Relaxed crystal structures

MgCd2ZnO4 (Imma), relaxed in r2SCANh:
{"group": "Imma", "cell": {"a": 6.309, "b": 6.328, "c": 8.947}, "sites": [["Mg", "4c", 0.25, 0.25, 0.25], ["Cd", "4a", 0, 0, 0], ["Cd", "4d", 0.25, 0.25, 0.75], ["Zn", "4b", 0, 0, 0.5], ["O", "8h", 0, 0.0202, 0.2577], ["O", "8i", 0.2318, 0.25, 0.4896]]}

PbMg8Cd15Zn8O32 (C2/m), relaxed in r2SCANh:
{"group": "C2/m", "cell": {"a": 12.659, "b": 12.718, "c": 8.984, "beta": 89.93}, "sites": [["Pb", "2a", 0, 0, 0], ["Cd", "2b", 0, 0.5, 0], ["Cd", "4i", 0.2513, 0, -0.0001], ["Cd", "4h", 0, 0.2503, 0.5], ["Cd", "4f", 0.25, 0.25, 0.5], ["Cd", "8j", 0.8743, 0.1258, 0.2514], ["Cd", "8j", 0.375, 0.1249, 0.2501], ["Mg", "2c", 0, 0, 0.5], ["Mg", "2d", 0, 0.5, 0.5], ["Mg", "4i", 0.2504, 0, 0.5002], ["Mg", "4g", 0, 0.2536, 0], ["Mg", "4e", 0.25, 0.25, 0], ["Zn", "8j", 0.1266, 0.1268, 0.2539], ["Zn", "8j", 0.6248, 0.1246, 0.2505], ["O", "8j", 0.1306, 0.1413, 0.0071], ["O", "8j", 0.6241, 0.1334, 0.0079], ["O", "8j", 0.1262, 0.116, 0.4925], ["O", "8j", 0.6246, 0.1147, 0.4926], ["O", "4i", 0.009, 0, 0.2723], ["O", "4i", 0.2404, 0, 0.2595], ["O", "4i", 0.509, 0, 0.2611], ["O", "4i", 0.7414, 0, 0.26], ["O", "8j", 0.0089, 0.2497, 0.2395], ["O", "8j", 0.2408, 0.2501, 0.2421]]}

Mg7HgCd16Zn8O32 (C2/m), relaxed in r2SCANh:
{"group": "C2/m", "cell": {"a": 12.704, "b": 12.71, "c": 8.987, "beta": 90.16}, "sites": [["Hg", "2c", 0, 0, 0.5], ["Cd", "2a", 0, 0, 0], ["Cd", "2b", 0, 0.5, 0], ["Cd", "4i", 0.2504, 0, -0.0009], ["Cd", "4h", 0, 0.2512, 0.5], ["Cd", "4f", 0.25, 0.25, 0.5], ["Cd", "8j", 0.8747, 0.1254, 0.2493], ["Cd", "8j", 0.3756, 0.1252, 0.2497], ["Mg", "2d", 0, 0.5, 0.5], ["Mg", "4i", 0.2543, 0, 0.4989], ["Mg", "4g", 0, 0.2501, 0], ["Mg", "4e", 0.25, 0.25, 0], ["Zn", "8j", 0.128, 0.1269, 0.2449], ["Zn", "8j", 0.6251, 0.1249, 0.2501], ["O", "8j", 0.1265, 0.1364, 0.0065], ["O", "8j", 0.6244, 0.1346, 0.0082], ["O", "8j", 0.1354, 0.1222, 0.4888], ["O", "8j", 0.6227, 0.1141, 0.4923], ["O", "4i", 0.0128, 0, 0.2426], ["O", "4i", 0.2429, 0, 0.2589], ["O", "4i", 0.5098, 0, 0.2591], ["O", "4i", 0.7426, 0, 0.2618], ["O", "8j", 0.0087, 0.2488, 0.2408], ["O", "8j", 0.2415, 0.2507, 0.2368]]}

Mg8Cd15Zn8PdO32 (C2/m), relaxed in r2SCANh:
{"group": "C2/m", "cell": {"a": 12.607, "b": 12.521, "c": 9.054, "beta": 89.57}, "sites": [["Pd", "2a", 0, 0, 0], ["Cd", "2b", 0, 0.5, 0], ["Cd", "4i", 0.2502, 0, 0.0023], ["Cd", "4h", 0, 0.2481, 0.5], ["Cd", "4f", 0.25, 0.25, 0.5], ["Cd", "8j", 0.8781, 0.1218, 0.2469], ["Cd", "8j", 0.3751, 0.1259, 0.2525], ["Zn", "2c", 0, 0, 0.5], ["Zn", "2d", 0, 0.5, 0.5], ["Zn", "4i", 0.2512, 0, 0.5025], ["Zn", "4g", 0, 0.2482, 0], ["Zn", "4e", 0.25, 0.25, 0], ["Mg", "8j", 0.1235, 0.1221, 0.253], ["Mg", "8j", 0.6253, 0.1257, 0.2484], ["O", "8j", 0.1127, 0.1222, 0.016], ["O", "8j", 0.6256, 0.1377, 0.0084], ["O", "8j", 0.1336, 0.121, 0.4914], ["O", "8j", 0.6232, 0.1146, 0.4874], ["O", "4i", 0.0108, 0, 0.2901], ["O", "4i", 0.2409, 0, 0.2558], ["O", "4i", 0.5102, 0, 0.2513], ["O", "4i", 0.7397, 0, 0.2515], ["O", "8j", 0.0102, 0.2494, 0.2446], ["O", "8j", 0.241, 0.2504, 0.2312]]}

Mg8Cd16Zn7PdO32 (C2/m), relaxed in r2SCANh:
{"group": "C2/m", "cell": {"a": 12.526, "b": 12.554, "c": 9.172, "beta": 90.53}, "sites": [["Pd", "2c", 0, 0, 0.5], ["Cd", "2a", 0, 0, 0], ["Cd", "2b", 0, 0.5, 0], ["Cd", "4i", 0.2482, 0, -0.0024], ["Cd", "4h", 0, 0.2509, 0.5], ["Cd", "4f", 0.25, 0.25, 0.5], ["Cd", "8j", 0.8782, 0.123, 0.2511], ["Cd", "8j", 0.3756, 0.1253, 0.2473], ["Zn", "2d", 0, 0.5, 0.5], ["Zn", "4i", 0.2518, 0, 0.497], ["Zn", "4g", 0, 0.2506, 0], ["Zn", "4e", 0.25, 0.25, 0], ["Mg", "8j", 0.1258, 0.1247, 0.2453], ["Mg", "8j", 0.6259, 0.1248, 0.251], ["O", "8j", 0.1312, 0.1424, 0.0079], ["O", "8j", 0.6238, 0.1327, 0.0131], ["O", "8j", 0.1229, 0.1122, 0.4832], ["O", "8j", 0.6256, 0.1152, 0.4909], ["O", "4i", 0.015, 0, 0.2229], ["O", "4i", 0.2419, 0, 0.253], ["O", "4i", 0.5104, 0, 0.2588], ["O", "4i", 0.7421, 0, 0.2588], ["O", "8j", 0.0104, 0.2497, 0.246], ["O", "8j", 0.2413, 0.251, 0.253]]}

Mg8Cd16Zn7PdO32 (C2/m), relaxed in r2SCANh:
{"group": "C2/m", "cell": {"a": 12.55, "b": 12.571, "c": 11.122, "beta": 124.82}, "sites": [["Pd", "2a", 0, 0, 0], ["Zn", "2b", 0, 0.5, 0], ["Zn", "4i", 0.2503, 0, -0.0012], ["Zn", "4h", 0, 0.2517, 0.5], ["Zn", "4f", 0.25, 0.25, 0.5], ["Cd", "4g", 0, 0.2501, 0], ["Cd", "4e", 0.25, 0.25, 0], ["Cd", "4i", 0.2579, 0, 0.5168], ["Cd", "2c", 0, 0, 0.5], ["Cd", "2d", 0, 0.5, 0.5], ["Cd", "8j", 0.2477, 0.1221, 0.2528], ["Cd", "8j", 0.7502, 0.1265, 0.2493], ["Mg", "8j", 0.0042, 0.1235, 0.2567], ["Mg", "8j", 0.4967, 0.126, 0.2477], ["O", "8j", 0.114, 0.1119, -0.0164], ["O", "8j", 0.6211, 0.1156, -0.0094], ["O", "8j", 0.3847, 0.1354, 0.5154], ["O", "8j", 0.8806, 0.139, 0.5057], ["O", "4i", 0.128, 0, 0.2822], ["O", "4i", 0.8819, 0, 0.2461], ["O", "4i", 0.6079, 0, 0.2379], ["O", "4i", 0.378, 0, 0.2404], ["O", "8j", 0.1169, 0.2492, 0.2545], ["O", "8j", 0.883, 0.2514, 0.2483]]}

Mg8Cd15Zn8PtO32 (C2/m), relaxed in r2SCANh:
{"group": "C2/m", "cell": {"a": 12.589, "b": 12.511, "c": 9.109, "beta": 89.41}, "sites": [["Pt", "2a", 0, 0, 0], ["Cd", "2b", 0, 0.5, 0], ["Cd", "4i", 0.2507, 0, 0.0028], ["Cd", "4h", 0, 0.2478, 0.5], ["Cd", "4f", 0.25, 0.25, 0.5], ["Cd", "8j", 0.8789, 0.1211, 0.2465], ["Cd", "8j", 0.3751, 0.1261, 0.2531], ["Zn", "2c", 0, 0, 0.5], ["Zn", "2d", 0, 0.5, 0.5], ["Zn", "4i", 0.2517, 0, 0.5033], ["Zn", "4g", 0, 0.2494, 0], ["Zn", "4e", 0.25, 0.25, 0], ["Mg", "8j", 0.1236, 0.122, 0.2539], ["Mg", "8j", 0.6254, 0.1257, 0.2482], ["O", "8j", 0.111, 0.122, 0.0184], ["O", "8j", 0.6255, 0.1383, 0.0082], ["O", "8j", 0.1352, 0.1214, 0.4919], ["O", "8j", 0.6229, 0.114, 0.4868], ["O", "4i", 0.0118, 0, 0.2954], ["O", "4i", 0.2412, 0, 0.2544], ["O", "4i", 0.5102, 0, 0.2496], ["O", "4i", 0.74, 0, 0.2492], ["O", "8j", 0.0102, 0.2493, 0.2461], ["O", "8j", 0.2414, 0.2507, 0.2296]]}
